Relaxed structures from a DFT study of the fcc Rh(111) / 11 atomic planes of Ta-terminated rock-salt TaN(111) / fcc Rh(111) junction

They can include metastable forms and reference structures, such as a clean host or a free molecule. Learned potentials proposed many of the starting structures, and made any amorphous part.

The stack (N15Rh40Ta18), relaxed in r2SCAN under constraints:
73
Lattice="5.3783 0 0 -2.6892 4.6578 0 0 0 48" pbc="T T F"
Rh 0 1.553 6.5
Rh 2.689 1.553 6.5
Rh -1.345 3.881 6.5
Rh 1.345 3.881 6.5
Rh 1.345 0.776 8.694
Rh 4.034 0.776 8.694
Rh 0 3.105 8.694
Rh 2.689 3.105 8.694
Rh 0.002 0.001 10.854
Rh 2.684 0.002 10.856
Rh -1.339 2.323 10.856
Rh 1.351 2.337 10.856
Rh 0.04 1.557 13.048
Rh -1.362 3.851 13.046
Rh 1.326 3.914 13.048
Rh 2.69 1.553 13.062
Rh 1.392 0.708 15.304
Rh 4.068 0.86 15.291
Rh 2.596 3.102 15.297
Rh -0.001 3.113 15.388
Ta 0.858 1.606 17.488
Ta -1.747 3.146 17.48
Ta 0.875 4.618 17.485
N 2.712 1.57 18.577
N 5.338 0.035 18.805
N -0.009 3.082 18.909
Ta 1.844 0.11 19.975
Ta 1.87 2.99 20.037
Ta 4.313 1.568 20.114
N 0.835 1.578 21.282
N 0.858 4.476 21.295
N -1.809 3.323 21.364
Ta 2.749 1.561 22.472
Ta 5.232 0.214 22.632
Ta -0.11 3.019 22.683
N 1.806 3.121 23.678
N 1.677 0.043 23.869
N 4.21 1.633 24.065
Ta 0.755 1.716 25.047
Ta 0.798 4.539 25.127
Ta 3.27 3.198 25.265
N 2.468 1.432 26.376
N 5.167 0.28 26.463
N -0.194 3.189 26.455
Ta 1.709 3.184 27.622
Ta 4.164 1.788 27.707
Ta 1.489 0.009 27.784
N 3.387 0.067 28.82
N 0.647 1.682 28.954
N 3.288 3.2 29.166
Ta -0.241 3.25 30.247
Ta 5.065 0.129 30.258
Ta 2.445 1.589 30.264
Rh 0.731 0.064 32.437
Rh 3.326 0.076 32.354
Rh -0.751 2.333 32.438
Rh 1.948 2.482 32.457
Rh 4.693 0.813 34.693
Rh 2.004 0.876 34.696
Rh 0.603 3.177 34.695
Rh 3.333 3.173 34.679
Rh 0.641 1.621 36.888
Rh 3.338 1.621 36.887
Rh 1.982 3.944 36.886
Rh -0.708 3.957 36.888
Rh 0.639 0.069 39.048
Rh 3.328 0.069 39.048
Rh -0.705 2.398 39.048
Rh 1.984 2.398 39.048
Rh 1.984 0.845 41.242
Rh 4.673 0.845 41.242
Rh 0.639 3.174 41.242
Rh 3.328 3.174 41.242

The stack (N15Rh40Ta18), relaxed in r2SCAN under constraints:
73
Lattice="5.3783 0 0 -2.6892 4.6578 0 0 0 48" pbc="T T F"
Rh 0 1.553 6.5
Rh 2.689 1.553 6.5
Rh -1.345 3.881 6.5
Rh 1.345 3.881 6.5
Rh 1.345 0.776 8.694
Rh 4.034 0.776 8.694
Rh 0 3.105 8.694
Rh 2.689 3.105 8.694
Rh 0.005 0.008 10.856
Rh 1.346 2.331 10.854
Rh 4.028 2.33 10.856
Rh 0.005 4.653 10.856
Rh 2.669 1.521 13.053
Rh -0.021 1.589 13.053
Rh -1.345 3.884 13.051
Rh 1.385 3.883 13.05
Rh 1.257 0.775 15.295
Rh 2.741 3.034 15.308
Rh 0.033 3.188 15.299
Rh 4.031 0.775 15.391
Ta 2.297 0.769 17.486
Ta -0.494 2.301 17.486
Ta 2.21 3.93 17.493
N 1.324 2.303 18.591
N -1.352 3.93 18.797
N 4.065 0.771 18.913
Ta 3.024 2.34 19.977
Ta 0.51 3.756 20.038
Ta 0.521 0.92 20.122
N 2.425 0.716 21.298
N 2.252 3.939 21.29
N -0.623 2.451 21.366
Ta 1.313 2.276 22.473
Ta -1.45 4.113 22.639
Ta 4.17 0.824 22.683
N 0.436 3.873 23.682
N 3.16 2.448 23.872
N 0.518 1.053 24.07
Ta 2.395 0.797 25.129
Ta 2.175 4.086 25.055
Ta -0.37 2.649 25.272
N 1.561 2.455 26.377
N 4.057 0.994 26.458
N -1.479 4.204 26.474
Ta 0.428 3.999 27.621
Ta 0.403 1.17 27.71
Ta 3.27 2.598 27.796
N 2.281 0.978 28.823
N 2.251 4.169 28.971
N -0.383 2.645 29.158
Ta 4.027 1.072 30.25
Ta 1.427 2.558 30.268
Ta -1.301 4.224 30.262
Rh -0.297 1.033 32.44
Rh 2.306 1.046 32.356
Rh -1.776 3.298 32.44
Rh 0.926 3.45 32.46
Rh 0.975 1.848 34.693
Rh 3.666 1.78 34.699
Rh -0.427 4.145 34.694
Rh 2.303 4.144 34.696
Rh 0.953 0.269 36.891
Rh 3.642 0.256 36.892
Rh -0.388 2.591 36.892
Rh 2.308 2.592 36.891
Rh -0.39 1.038 39.054
Rh 2.299 1.038 39.054
Rh -1.735 3.367 39.054
Rh 0.954 3.367 39.054
Rh 0.954 1.814 41.247
Rh 3.644 1.814 41.247
Rh -0.39 4.143 41.247
Rh 2.299 4.143 41.247

The stack (N15Rh40Ta18), relaxed in r2SCAN under constraints:
73
Lattice="5.3783 0 0 -2.6892 4.6578 0 0 0 48" pbc="T T F"
Rh 0 1.553 6.5
Rh 2.689 1.553 6.5
Rh -1.345 3.881 6.5
Rh 1.345 3.881 6.5
Rh 1.345 0.776 8.694
Rh 4.034 0.776 8.694
Rh 0 3.105 8.694
Rh 2.689 3.105 8.694
Rh 0.006 0.008 10.857
Rh 1.347 2.33 10.855
Rh 4.028 2.331 10.856
Rh 0.006 4.652 10.856
Rh 2.672 1.524 13.048
Rh -0.02 1.587 13.05
Rh -1.342 3.883 13.065
Rh 1.383 3.885 13.05
Rh 1.258 0.773 15.286
Rh 2.743 3.035 15.31
Rh 0.036 3.185 15.306
Rh 4.031 0.78 15.391
Ta 2.279 0.787 17.478
Ta -0.501 2.284 17.497
Ta 2.165 3.905 17.488
N -1.383 3.911 18.58
N 1.298 2.298 18.79
N 4.063 0.736 18.924
Ta 3.164 2.41 19.961
Ta 0.275 3.86 20.042
Ta 0.524 0.629 20.122
N -0.432 2.272 21.287
N 2.078 3.744 21.285
N 2.419 0.85 21.367
Ta -1.395 3.923 22.477
Ta 4.273 0.742 22.619
Ta 1.314 2.188 22.696
N 0.429 3.9 23.681
N 3.222 2.227 23.876
N 0.622 0.57 24.066
Ta -0.247 2.283 25.061
Ta 2.161 3.718 25.118
Ta 2.442 0.542 25.274
N 4.353 0.719 26.447
N -1.36 3.603 26.387
N 1.467 2.187 26.465
Ta 0.531 3.838 27.635
Ta 0.759 0.585 27.711
Ta 3.243 2.038 27.766
N -0.26 2.169 28.84
N 2.369 3.709 28.941
N 2.409 0.562 29.17
Ta 4.231 0.629 30.26
Ta 1.453 2.149 30.261
Ta -1.186 3.636 30.27
Rh -0.284 2.14 32.36
Rh 2.494 2.137 32.447
Rh -1.665 4.556 32.45
Rh 1.011 4.402 32.453
Rh -0.317 0.589 34.701
Rh 2.411 0.587 34.686
Rh -1.606 2.948 34.701
Rh 1.082 2.882 34.699
Rh 1.06 1.355 36.894
Rh 3.749 1.369 36.894
Rh -0.272 3.692 36.893
Rh 2.409 3.691 36.894
Rh -0.282 2.137 39.056
Rh 2.407 2.137 39.056
Rh -1.627 4.466 39.056
Rh 1.063 4.466 39.056
Rh -0.282 0.584 41.25
Rh 2.407 0.584 41.25
Rh -1.627 2.913 41.25
Rh 1.063 2.913 41.25

The stack (N15Rh40Ta18), relaxed in r2SCAN under constraints:
73
Lattice="5.3783 0 0 -2.6892 4.6578 0 0 0 48" pbc="T T F"
Rh 0 1.553 6.5
Rh 2.689 1.553 6.5
Rh -1.345 3.881 6.5
Rh 1.345 3.881 6.5
Rh 1.345 0.776 8.694
Rh 4.034 0.776 8.694
Rh 0 3.105 8.694
Rh 2.689 3.105 8.694
Rh 2.691 0.001 10.858
Rh 5.373 0.001 10.854
Rh -1.339 2.336 10.855
Rh 1.35 2.323 10.854
Rh 2.735 1.548 13.046
Rh 1.32 3.849 13.045
Rh -1.357 3.927 13.049
Rh 0.001 1.555 13.06
Rh 5.296 0.008 15.304
Rh 1.384 2.25 15.305
Rh -1.296 2.401 15.298
Rh 2.692 0.004 15.396
Ta 0.953 0.003 17.486
Ta 3.556 1.523 17.487
Ta 0.906 3.17 17.477
N 0 1.588 18.581
N 2.724 3.101 18.809
N -0.022 4.636 18.909
Ta 4.541 0.118 19.989
Ta 1.648 1.563 20.04
Ta -0.817 2.968 20.112
N 3.428 1.43 21.309
N -1.75 4.618 21.282
N 1.073 3.205 21.361
Ta -0.035 1.602 22.473
Ta 2.929 3.091 22.631
Ta -0.042 4.521 22.69
N 1.783 1.58 23.685
N 1.866 4.578 23.874
N -0.72 2.9 24.067
Ta 3.505 1.403 25.134
Ta -1.603 4.615 25.051
Ta 1.103 2.883 25.273
N -0.019 1.294 26.386
N 3.01 3.06 26.461
N 0.138 4.531 26.462
Ta 1.877 1.517 27.628
Ta -0.569 2.943 27.708
Ta 1.919 4.385 27.783
N 3.715 1.405 28.827
N -1.595 4.507 28.957
N 1.084 2.886 29.168
Ta 0.114 1.356 30.279
Ta 2.914 2.898 30.262
Ta 0.201 4.514 30.253
Rh 3.739 1.362 32.351
Rh -0.332 3.617 32.438
Rh 2.341 3.762 32.436
Rh 1.131 1.367 32.462
Rh 2.425 0.548 34.701
Rh -0.278 0.621 34.705
Rh 1.05 2.911 34.688
Rh 3.697 2.905 34.7
Rh 1.058 1.356 36.895
Rh 3.74 1.356 36.891
Rh -0.297 3.678 36.894
Rh 2.392 3.691 36.894
Rh -0.296 2.132 39.055
Rh 2.393 2.132 39.055
Rh -1.64 4.461 39.055
Rh 1.049 4.461 39.055
Rh -0.296 0.58 41.249
Rh 2.393 0.58 41.249
Rh -1.64 2.909 41.249
Rh 1.049 2.909 41.249

One of the parted halves (N15Rh20Ta18), relaxed in r2SCAN with the first 8 atoms held:
53
Lattice="5.3783 0 0 -2.6892 4.6578 0 0 0 48" pbc="T T F"
Rh 0 1.553 6.5
Rh 2.689 1.553 6.5
Rh -1.345 3.881 6.5
Rh 1.345 3.881 6.5
Rh 1.345 0.776 8.694
Rh 4.034 0.776 8.694
Rh 0 3.105 8.694
Rh 2.689 3.105 8.694
Rh 0.006 0.009 10.857
Rh 1.347 2.331 10.855
Rh 4.028 2.332 10.856
Rh 0.006 4.652 10.856
Rh 2.673 1.525 13.049
Rh -0.02 1.587 13.05
Rh -1.342 3.884 13.064
Rh 1.384 3.886 13.05
Rh 1.258 0.777 15.281
Rh 2.742 3.037 15.316
Rh 0.034 3.189 15.304
Rh 4.03 0.785 15.392
Ta 2.269 0.79 17.48
Ta -0.507 2.286 17.492
Ta 2.16 3.911 17.489
N -1.379 3.914 18.588
N 1.278 2.31 18.791
N 4.057 0.743 18.923
Ta 3.143 2.413 19.94
Ta 0.516 0.637 20.126
Ta 0.266 3.882 20.064
N -0.45 2.28 21.278
N 2.074 3.749 21.299
N 2.402 0.874 21.366
Ta -1.399 3.936 22.469
Ta 4.25 0.767 22.621
Ta 1.298 2.188 22.699
N 0.437 3.898 23.672
N 3.185 2.24 23.882
N 0.546 0.541 24.062
Ta -0.286 2.276 25.04
Ta 2.381 0.508 25.236
Ta 2.114 3.689 25.191
N 4.217 0.774 26.338
N 1.385 2.04 26.518
N -1.403 3.627 26.458
Ta 0.53 3.784 27.586
Ta 0.386 0.521 27.802
Ta 3.18 1.968 27.799
N -0.338 2.255 28.871
N 2.143 0.444 29.001
N 2.243 3.509 28.95
Ta 4.02 0.492 30.072
Ta 1.294 2.02 30.213
Ta -1.384 3.551 30.224

One of the parted halves (Rh20), relaxed in r2SCAN with the first 8 atoms held:
20
Lattice="5.3783 0 0 -2.6892 4.6578 0 0 0 48" pbc="T T F"
Rh -0.282 2.137 39.056
Rh 2.407 2.137 39.056
Rh -1.627 4.466 39.056
Rh 1.063 4.466 39.056
Rh -0.282 0.584 41.25
Rh 2.407 0.584 41.25
Rh -1.627 2.913 41.25
Rh 1.063 2.913 41.25
Rh -0.284 2.143 32.531
Rh 2.405 2.143 32.532
Rh -1.629 4.472 32.531
Rh 1.06 4.472 32.532
Rh -0.281 0.593 34.682
Rh 2.409 0.593 34.682
Rh -1.626 2.922 34.682
Rh 1.064 2.922 34.682
Rh 1.063 1.366 36.872
Rh 3.752 1.366 36.872
Rh -0.281 3.694 36.872
Rh 2.408 3.694 36.872
